Relaxed point defects in Th2Rh2O7 (Fd-3m)

Each is one defect in a periodic cell, named by the atoms that it adds and removes. Nearby atoms may have rearranged, and its site needn't be the most stable one. Unless it was free, the lattice is the bulk crystal's, which may come from another functional.

Th in place of one O atom (O55Rh16Th17, charge +1, atomic moments summing to 1 μB), relaxed in r2SCAN:
88
Lattice="0 10.4552 0 -10.4552 0 0 0 0 10.4552" pbc="T T T"
Th -2.573 7.807 0.01
O -1.323 3.939 0.955
O -3.922 3.675 1.215
O -1.543 1.248 1.32
O -9.08 1.317 1.315
O -0.987 6.511 1.318
O -3.939 6.582 1.303
O -6.879 6.685 1.328
O -9.075 8.758 1.31
Th -4.712 1.104 1.38
O -6.832 3.971 1.361
O -9.325 4.349 1.382
O -3.718 9.392 1.364
O -1.162 9.12 1.644
O -6.27 9.858 1.631
Th -0.027 2.591 2.598
Th -2.665 5.235 2.637
Rh -7.906 5.258 2.589
Rh -10.44 7.77 2.616
Rh -5.361 3.7 2.651
Th -5.219 7.914 2.651
Rh -2.458 10.326 2.71
Th -8.068 10.392 2.865
O -3.844 1.125 3.611
O -9.172 6.463 3.653
O -6.597 1.4 3.875
O -8.804 3.857 3.873
O -1.32 3.881 3.891
O -6.526 6.178 3.908
O -1.323 6.81 3.903
O -3.533 9.084 3.949
O -1.27 0.949 3.969
O -9.557 9.028 3.997
O -4.043 3.882 4.118
O -6.566 9.077 4.065
O -3.951 6.535 4.252
O -9.261 1.343 4.356
Rh -7.84 2.559 5.234
Th -0.037 5.173 5.213
Th -7.858 7.745 5.229
Rh -2.626 7.786 5.227
Th -5.312 0.018 5.309
Th -2.568 2.537 5.26
Rh -5.175 5.187 5.261
Rh -0.038 10.391 5.284
O -6.473 3.835 6.201
O -1.347 9.084 6.226
O -9.136 3.553 6.472
O -9.205 6.471 6.521
O -6.205 6.478 6.488
O -1.644 6.452 6.509
O -3.952 8.757 6.498
O -9.212 9.366 6.512
O -0.968 1.209 6.605
O -6.847 1.298 6.647
O -3.91 1.312 6.56
O -3.939 4.219 6.622
O -6.578 9.026 6.841
O -1.306 3.849 6.853
Th -7.782 5.185 7.684
Rh -10.446 2.578 7.809
Rh -2.613 5.172 7.849
Rh -5.22 7.747 7.792
Th -0.051 7.792 7.794
Th -2.639 10.372 7.827
Rh -7.79 10.332 7.864
Th -5.187 2.593 7.966
O -9.061 1.274 8.828
O -3.952 6.43 8.792
O -9.586 4.071 8.976
O -6.571 4.013 9.078
O -1.326 6.224 9.129
O -6.584 6.81 9.083
O -4.173 8.943 9.095
O -8.869 9.049 9.084
O -1.201 1.642 9.187
O -3.531 3.853 9.153
O -1.275 9.145 9.16
Rh -5.637 10.383 9.194
O -3.753 1.189 9.512
O -9.159 6.517 9.5
O -6.268 1.643 10.109
Th -8.173 2.861 10.318
Rh -2.505 2.606 10.426
Th -5.31 5.307 10.45
Rh -0.052 5.278 10.448
Rh -7.898 7.796 10.38
Th -10.337 10.394 10.431

Th in place of one O atom (O55Rh16Th17, charge -1, atomic moments summing to 1 μB), loosely relaxed in r2SCAN:
88
Lattice="0 10.4552 0 -10.4552 0 0 0 0 10.4552" pbc="T T T"
Th -8.001 2.816 0.038
Rh -0.011 5.27 0.006
Th -2.535 7.818 0.024
O -1.26 3.94 0.973
O -3.869 3.577 1.161
Th -4.696 1.212 1.326
O -9.185 1.272 1.29
O -1.563 1.306 1.338
O -0.973 6.53 1.305
O -3.931 6.562 1.31
O -6.877 6.74 1.342
O -9.07 8.782 1.303
O -6.6 4.186 1.418
O -9.248 4.38 1.397
O -3.679 9.376 1.36
O -6.257 9.773 1.548
O -1.15 9.161 1.63
Rh -6.513 2.605 2.642
Th -2.689 5.16 2.61
Rh -7.861 5.343 2.606
Rh -10.438 7.806 2.607
Th -5.179 7.978 2.625
Th -10.383 2.617 2.655
Rh -2.456 10.354 2.705
Th -7.955 0.021 2.798
O -3.892 1.107 3.61
O -9.203 6.494 3.641
O -1.315 3.874 3.881
O -6.494 6.223 3.891
O -1.332 6.823 3.885
O -9.525 9.099 3.941
O -1.267 0.993 3.954
O -8.838 3.95 3.984
O -4.057 3.964 3.97
O -3.517 9.098 3.965
O -6.545 9.09 4.056
O -6.601 1.378 4.224
O -3.946 6.547 4.242
O -9.244 1.345 4.397
Th -2.699 2.564 5.135
Rh -5.188 5.214 5.223
Th -0.079 5.169 5.238
Th -7.885 7.729 5.16
Rh -2.617 7.783 5.216
Rh -0.04 10.412 5.262
Rh -7.875 2.569 5.366
Th -5.312 10.364 5.442
O -6.495 3.869 6.244
O -1.353 9.1 6.215
O -3.908 1.325 6.538
O -9.171 3.623 6.549
O -9.197 6.478 6.514
O -6.21 6.473 6.505
O -1.631 6.471 6.506
O -3.933 8.73 6.517
O -9.234 9.364 6.486
O -0.961 1.247 6.572
O -3.927 4.237 6.555
O -6.876 1.323 6.75
O -6.641 8.967 6.845
O -1.322 3.832 6.851
Rh -10.426 2.581 7.833
Th -7.821 5.196 7.758
Rh -2.595 5.177 7.817
Rh -5.217 7.748 7.804
Th -0.045 7.813 7.776
Th -2.58 10.448 7.823
Th -5.188 2.63 7.927
Rh -7.809 10.325 7.876
O -3.922 6.449 8.763
O -9.008 1.297 8.868
O -3.514 3.891 9.115
O -9.514 3.983 9.102
O -6.551 4.024 9.106
O -1.302 6.206 9.12
O -6.563 6.817 9.107
O -4.117 8.933 9.103
O -8.884 9.034 9.074
O -1.275 9.141 9.138
Rh -5.599 10.336 9.088
O -1.173 1.596 9.166
O -3.709 1.261 9.436
O -9.143 6.518 9.493
O -6.213 1.607 9.895
Rh -2.466 2.655 10.397
Th -5.238 5.299 10.41
Rh -7.897 7.811 10.397
Th -10.349 10.421 10.408

Th in place of one O atom (O55Rh16Th17, charge -3, atomic moments summing to 1 μB), loosely relaxed in r2SCAN:
88
Lattice="0 10.4552 0 -10.4552 0 0 0 0 10.4552" pbc="T T T"
Th -2.509 7.82 0.021
Th -7.945 2.791 0.051
O -1.221 3.972 1.072
Th -4.669 1.172 1.236
O -3.849 3.613 1.151
O -9.169 1.277 1.293
O -1.543 1.31 1.33
O -9.194 4.382 1.337
O -0.951 6.547 1.268
O -3.922 6.588 1.32
O -9.016 8.843 1.348
O -6.566 4.197 1.433
O -6.813 6.779 1.384
O -3.646 9.376 1.36
O -1.126 9.166 1.619
O -6.174 9.853 1.658
Th -10.377 2.642 2.639
Th -2.697 5.164 2.603
Rh -7.848 5.353 2.593
Rh -10.424 7.811 2.593
Rh -6.478 2.614 2.651
Th -5.154 8.011 2.658
Rh -2.435 10.37 2.697
Th -7.933 0.049 2.83
O -3.859 1.146 3.54
O -9.225 6.474 3.624
O -1.252 1.02 3.935
O -1.335 3.863 3.887
O -6.505 6.219 3.913
O -1.344 6.827 3.866
O -9.54 9.108 3.923
O -8.861 3.949 3.971
O -4.078 3.971 3.962
O -3.507 9.129 3.977
O -6.55 9.094 4.098
O -3.956 6.548 4.24
O -6.564 1.4 4.253
O -9.237 1.334 4.4
Th -2.733 2.525 5.1
Th -7.92 7.709 5.132
Rh -5.199 5.208 5.237
Rh -2.629 7.79 5.213
Rh -0.07 10.396 5.248
Th -0.098 5.144 5.253
Rh -7.874 2.58 5.371
Th -5.402 10.348 5.577
O -6.498 3.87 6.245
O -1.404 9.118 6.201
O -9.3 9.279 6.432
O -3.916 1.316 6.538
O -3.941 4.214 6.548
O -9.204 6.449 6.483
O -6.213 6.458 6.529
O -1.641 6.464 6.488
O -3.951 8.73 6.511
O -0.993 1.231 6.568
O -9.184 3.624 6.55
O -6.918 1.37 6.779
O -1.342 3.818 6.847
O -6.72 8.916 6.857
Rh -10.431 2.556 7.834
Th -7.856 5.196 7.795
Rh -2.619 5.177 7.798
Rh -5.221 7.746 7.813
Th -0.047 7.789 7.777
Rh -7.886 10.35 7.857
Th -2.607 10.452 7.87
Th -5.17 2.606 7.969
O -3.933 6.455 8.747
O -9.011 1.314 8.867
Rh -5.706 10.212 9.016
O -9.532 3.894 9.138
O -3.509 3.935 9.132
O -6.534 4.021 9.123
O -1.367 6.165 9.128
O -6.552 6.81 9.111
O -8.908 9.032 9.066
O -4.048 8.952 9.122
O -1.257 9.142 9.137
O -1.141 1.591 9.189
O -9.238 6.428 9.27
O -3.627 1.39 9.465
O -6.187 1.544 9.864
Rh -2.415 2.701 10.409
Rh -0.024 5.239 10.42
Th -5.242 5.339 10.419
Rh -7.837 7.856 10.425
Th -10.303 10.387 10.405

Th in place of one Rh atom (O56Rh15Th17, charge +1), loosely relaxed in r2SCAN:
88
Lattice="0 10.4552 0 -10.4552 0 0 0 0 10.4552" pbc="T T T"
Th -7.841 2.613 0.014
Th -5.231 5.229 -0.001
O -1.28 3.901 0.969
O -6.554 9.174 0.97
O -9.144 1.311 1.309
O -6.199 1.313 1.311
O -1.602 1.309 1.306
O -3.92 3.58 1.275
O -9.141 4.257 1.312
O -6.876 6.536 1.275
O -3.916 6.54 1.279
O -0.971 6.552 1.277
O -9.148 8.853 1.306
O -3.903 9.485 1.277
O -6.525 3.931 1.621
O -1.311 9.145 1.602
Th -2.532 5.225 2.524
Th -5.227 7.925 2.526
Th -7.839 0.015 2.614
Rh -2.599 -0.001 2.596
Th -10.436 2.618 2.614
Rh -5.197 2.589 2.586
Rh -7.867 5.259 2.586
Rh -0.002 7.857 2.597
O -3.92 1.277 3.575
O -9.179 6.536 3.575
O -1.28 0.97 3.898
O -6.524 1.623 3.929
O -8.833 3.932 3.93
O -4.042 3.853 3.85
O -1.288 3.914 3.913
O -6.601 6.415 3.851
O -1.275 6.874 3.918
O -9.486 9.175 3.898
O -6.54 9.169 3.913
O -3.581 9.181 3.918
O -3.847 6.608 4.025
O -9.141 1.314 4.254
Th -5.231 0 5.227
Th -2.534 2.524 5.222
Th -5.215 5.24 5.238
Th -0.005 5.226 5.225
Th -7.927 7.923 5.22
Rh -2.589 7.866 5.191
Rh -0.001 10.454 5.223
Rh -7.867 2.589 5.257
O -1.316 9.139 6.197
O -6.601 3.853 6.415
O -6.877 1.277 6.534
O -3.917 1.281 6.535
O -0.971 1.281 6.548
O -9.178 3.58 6.534
O -9.175 6.539 6.535
O -1.625 6.522 6.52
O -3.934 8.83 6.519
O -9.175 9.484 6.549
O -3.846 4.029 6.605
O -6.428 6.608 6.605
O -1.275 3.92 6.875
O -6.536 9.181 6.875
Th -0.018 7.841 7.839
Th -2.616 10.437 7.834
Rh -7.857 -0.001 7.854
Th -5.226 2.528 7.921
Rh -0.001 2.599 7.853
Th -7.929 5.224 7.92
Rh -2.589 5.193 7.864
Rh -5.263 7.866 7.864
O -9.148 1.307 8.848
O -3.934 6.522 8.827
O -1.311 1.601 9.142
O -1.315 6.199 9.137
O -8.855 9.146 9.144
O -4.257 9.14 9.136
O -1.314 9.143 9.14
O -6.554 0.971 9.172
O -9.486 3.9 9.173
O -6.541 3.915 9.168
O -3.582 3.92 9.178
O -6.536 6.874 9.178
O -3.903 1.279 9.481
O -9.175 6.552 9.48
Th -2.616 7.839 10.432
Th -0.004 -0.001 10.452
Rh -2.599 2.599 10.452
Rh -0.001 5.226 10.451
Rh -7.857 7.856 10.452
Rh -5.229 10.453 10.451
